Relaxed structures: Pm-3m LaPd3(100) on P42/ncm AuI(001)

1 cell of LaPd3(100) on 1 of AuI(001), with [001] along [100]; the film is strained by +2.2% and +2.2% in the plane and −2.1% along its normal. The learned potential PET-MAD placed the film on the substrate, for up to three pairs of terminations. DFT then relaxed up to 6 Å on each side of the interface, with the rest of the substrate held and the rest of the film rigid, and the same atoms of each slab alone.

The interface (6 Au, 6 I, 3 La and 9 Pd atoms), relaxed in r2SCAN+rVV10:
24
Lattice="4.2777 0 0 0 4.2777 0 0 0 44.8" pbc="T T F"
I 0 2.143 6.894
Au 1.066 1.072 9.058
Au 3.212 3.21 9.059
I 2.139 0 11.219
I 0 2.139 13.926
Au 3.208 1.069 16.072
Au 1.069 3.208 16.072
I 2.139 0 18.218
I 0.029 2.143 20.899
Au 1.239 1.01 22.983
Au 3.175 3.35 22.98
I 2.357 0.166 25.481
La 0.42 2.438 27.705
Pd 2.577 0.31 28.216
Pd 0.435 0.304 29.886
Pd 2.569 2.446 29.886
Pd 2.578 0.31 31.934
La 0.439 2.449 31.944
Pd 0.441 0.312 33.928
Pd 2.579 2.448 33.929
Pd 2.578 0.309 35.927
La 0.444 2.451 36.047
Pd 0.437 0.31 37.892
Pd 2.579 2.445 37.892

The strained slab of Pm-3m LaPd3(100) alone (3 La and 9 Pd atoms), relaxed in r2SCAN+rVV10:
12
Lattice="4.2777 0 0 0 4.2777 0 0 0 24" pbc="T T F"
La 0.467 2.473 6.99
Pd 2.607 0.331 7.359
Pd 0.467 0.332 9.088
Pd 2.606 2.47 9.088
Pd 2.606 0.331 11.129
La 0.467 2.471 11.153
Pd 0.468 0.333 13.128
Pd 2.606 2.469 13.129
Pd 2.605 0.33 15.127
La 0.47 2.472 15.247
Pd 0.464 0.331 17.092
Pd 2.605 2.467 17.093

The interface (6 Au, 6 I, 3 La and 9 Pd atoms), relaxed in r2SCAN+rVV10:
24
Lattice="4.2777 0 0 0 4.2777 0 0 0 44.8" pbc="T T F"
I 0 2.143 7.042
Au 1.066 1.072 9.206
Au 3.212 3.21 9.208
I 2.139 0 11.367
I 0 2.139 14.075
Au 3.208 1.069 16.221
Au 1.069 3.208 16.221
I 2.139 0 18.367
I 0.007 2.134 21.094
Au 1.097 1.038 23.261
Au 3.188 3.224 23.261
I 2.14 4.267 25.552
Pd 2.14 2.126 27.449
Pd 0.001 4.264 27.449
La 0.001 2.125 29.428
Pd 2.14 4.264 29.483
Pd 2.139 2.125 31.481
Pd 0.002 4.264 31.481
La 4.277 2.125 33.487
Pd 2.141 4.264 33.501
Pd 2.146 2.124 35.574
Pd 0.007 4.265 35.573
Pd 2.144 4.261 37.33
La 0.004 2.13 37.712

The strained slab of Pm-3m LaPd3(100) alone (3 La and 9 Pd atoms), relaxed in r2SCAN+rVV10:
12
Lattice="4.2777 0 0 0 4.2777 0 0 0 24" pbc="T T F"
Pd 2.138 2.122 6.915
Pd 4.276 4.261 6.915
La 4.277 2.123 8.787
Pd 2.138 4.262 8.882
Pd 2.137 2.124 10.892
Pd 0 4.263 10.892
La 4.275 2.125 12.87
Pd 2.139 4.264 12.884
Pd 2.144 2.123 14.957
Pd 0.005 4.264 14.956
Pd 2.142 4.261 16.713
La 0.003 2.13 17.095
